Relaxed structures: Im-3m Nb(110) on P42/mnm MgF2(100)

7 cells of Nb(110) on 4 of MgF2(100), with [1-13] along [01-1]; the film is strained by +3.1% and +0.3% in the plane and −2.7% along its normal. The learned potential PET-MAD placed the film on the substrate, for up to three pairs of terminations. DFT then relaxed up to 6 Å on each side of the interface, with the rest of the substrate held and the rest of the film rigid, and the same atoms of each slab alone.

The interface (F64Mg32Nb35), relaxed in r2SCAN+rVV10:
131
Lattice="3.0267 4.5863 0 -9.08 4.5863 0 0 0 43.2" pbc="T T F"
F -3.028 1.638 7.087
F -0.001 1.638 7.087
F -6.054 6.224 7.087
F -3.028 6.224 7.087
Mg -1.514 2.237 8.069
Mg -7.567 6.823 8.069
Mg -4.541 6.823 8.069
Mg -1.514 6.823 8.069
F -6.054 3.308 8.916
F -3.027 3.308 8.916
F 0 3.308 8.916
F -6.054 7.894 8.916
F -1.514 0.953 9.529
F -7.567 5.539 9.529
F -4.541 5.539 9.529
F -1.514 5.539 9.529
Mg -0.001 0.003 10.407
Mg -6.054 4.589 10.407
Mg -3.027 4.589 10.407
Mg -0.001 4.589 10.407
F -4.54 3.659 11.295
F -1.514 3.659 11.295
F 1.513 3.659 11.295
F -4.54 8.246 11.295
F 0 1.375 11.816
F -6.053 5.961 11.816
F -3.027 5.961 11.816
F 0 5.961 11.816
Mg -4.54 2.293 12.716
Mg -1.513 2.293 12.716
Mg 1.513 2.293 12.716
Mg -4.54 6.88 12.716
F -6.053 3.198 13.621
F -3.027 3.198 13.621
F 0 3.198 13.621
F -6.053 7.784 13.621
F -1.513 0.905 14.105
F -7.567 5.491 14.105
F -4.54 5.491 14.105
F -1.513 5.491 14.105
Mg 0 0 15.01
Mg -6.053 4.586 15.01
Mg -3.027 4.586 15.01
Mg 0 4.586 15.01
F -4.54 3.682 15.915
F -1.513 3.682 15.915
F 1.513 3.682 15.915
F -4.54 8.268 15.915
F 0 1.388 16.398
F -6.053 5.975 16.398
F -3.027 5.975 16.398
F 0 5.975 16.398
Mg -4.54 2.293 17.303
Mg -1.513 2.293 17.303
Mg 1.513 2.293 17.303
Mg -4.54 6.88 17.303
F -6.053 3.198 18.208
F -3.027 3.198 18.208
F 0 3.198 18.208
F -6.053 7.784 18.208
F -1.513 0.905 18.691
F -7.567 5.491 18.691
F -4.54 5.491 18.691
F -1.513 5.491 18.691
Mg 0 0 19.596
Mg -6.053 4.586 19.596
Mg -3.027 4.586 19.596
Mg 0 4.586 19.596
F -4.531 3.66 20.48
F -1.517 3.665 20.497
F 1.509 3.658 20.481
F -4.543 8.257 20.495
F -0.015 1.364 21.021
F -6.05 5.95 21.023
F 0.004 5.943 21.047
F -3.025 5.954 21.025
Mg -4.536 2.315 21.907
Mg -1.512 2.304 21.928
Mg 1.501 2.286 21.9
Mg -4.541 6.9 21.927
F -6.026 3.275 22.74
F -3.02 3.243 22.814
F -0.001 3.267 22.761
F -6.097 7.828 22.763
F -1.482 0.958 23.401
F -7.596 5.535 23.361
F -4.537 5.537 23.356
F -1.531 5.572 23.387
Mg -6.071 4.592 24.216
Mg -0.002 4.616 24.179
Mg -3.031 4.616 24.263
Mg -6.047 9.105 24.262
F -4.513 7.975 24.821
F -4.521 3.642 25.122
F -1.493 3.597 25.088
F 1.414 3.566 25.143
Nb -7.119 6.654 27.039
Nb -4.508 8.059 26.995
Nb -2.737 2.785 27.079
Nb -0.217 4.085 27.169
Nb -4.946 4.787 27.17
Nb -0.571 0.829 27.317
Nb -2.35 6.091 27.309
Nb -0.376 2.481 29.373
Nb -5.18 3.15 29.376
Nb 2.219 3.768 29.361
Nb -2.573 4.446 29.356
Nb -7.288 5.107 29.363
Nb 0.037 5.752 29.351
Nb -4.744 6.431 29.373
Nb -0.612 0.855 31.621
Nb -2.774 2.821 31.621
Nb -0.179 4.131 31.621
Nb -4.936 4.786 31.621
Nb -2.341 6.097 31.621
Nb -7.098 6.752 31.621
Nb -4.503 8.062 31.621
Nb -0.397 2.491 33.915
Nb -5.153 3.146 33.915
Nb 2.198 3.801 33.915
Nb -2.559 4.456 33.915
Nb -7.315 5.112 33.915
Nb 0.036 5.767 33.915
Nb -4.721 6.422 33.915
Nb -0.612 0.848 36.087
Nb -2.774 2.813 36.087
Nb -0.18 4.124 36.087
Nb -4.936 4.779 36.087
Nb -2.342 6.089 36.087
Nb -7.098 6.745 36.087
Nb -4.504 8.055 36.087

The strained slab of Im-3m Nb(110) alone (Nb35), relaxed in r2SCAN+rVV10:
35
Lattice="3.0267 4.5863 0 -9.08 4.5863 0 0 0 22.4" pbc="T T F"
Nb -0.629 0.882 6.736
Nb -2.791 2.848 6.736
Nb -0.197 4.158 6.736
Nb -4.953 4.813 6.736
Nb -2.359 6.124 6.736
Nb -7.115 6.779 6.736
Nb -4.521 8.089 6.736
Nb -0.414 2.525 8.907
Nb -5.17 3.18 8.907
Nb 2.181 3.835 8.907
Nb -2.576 4.49 8.907
Nb -7.332 5.146 8.907
Nb 0.019 5.801 8.907
Nb -4.738 6.456 8.907
Nb -0.629 0.889 11.198
Nb -2.791 2.854 11.198
Nb -0.196 4.165 11.198
Nb -4.952 4.82 11.198
Nb -2.358 6.13 11.198
Nb -7.114 6.786 11.198
Nb -4.52 8.096 11.198
Nb -0.414 2.525 13.492
Nb -5.17 3.18 13.492
Nb 2.181 3.835 13.492
Nb -2.576 4.49 13.492
Nb -7.332 5.145 13.492
Nb 0.019 5.801 13.492
Nb -4.737 6.456 13.492
Nb -0.629 0.881 15.664
Nb -2.791 2.847 15.664
Nb -0.197 4.157 15.664
Nb -4.953 4.813 15.664
Nb -2.359 6.123 15.664
Nb -7.115 6.778 15.664
Nb -4.521 8.089 15.664
